Relaxed surfaces of C3Nb4Bi2 (P-3m1)

Miller indices refer to the conventional cell with roughly a = 3.2 Å, c = 15.2 Å. A slab's termination, or an adsorbate's site, needn't be the most stable one. Unless it was free, the lattice is the bulk crystal's, which may come from another functional.

A (0001) slab (2 Bi, 3 C and 4 Nb atoms), relaxed in r2SCAN:
9
Lattice="3.2275 0 0 -1.6137 2.7951 0 0 0 27.2403" pbc="T T F"
Bi 1.614 0.932 7.407
Nb 0 0 9.902
C 0 1.863 11.033
Nb 1.614 0.932 12.304
C 0 0 13.62
Nb 0 1.863 14.937
C 1.614 0.932 16.208
Nb 0 0 17.338
Bi 0 1.863 19.833
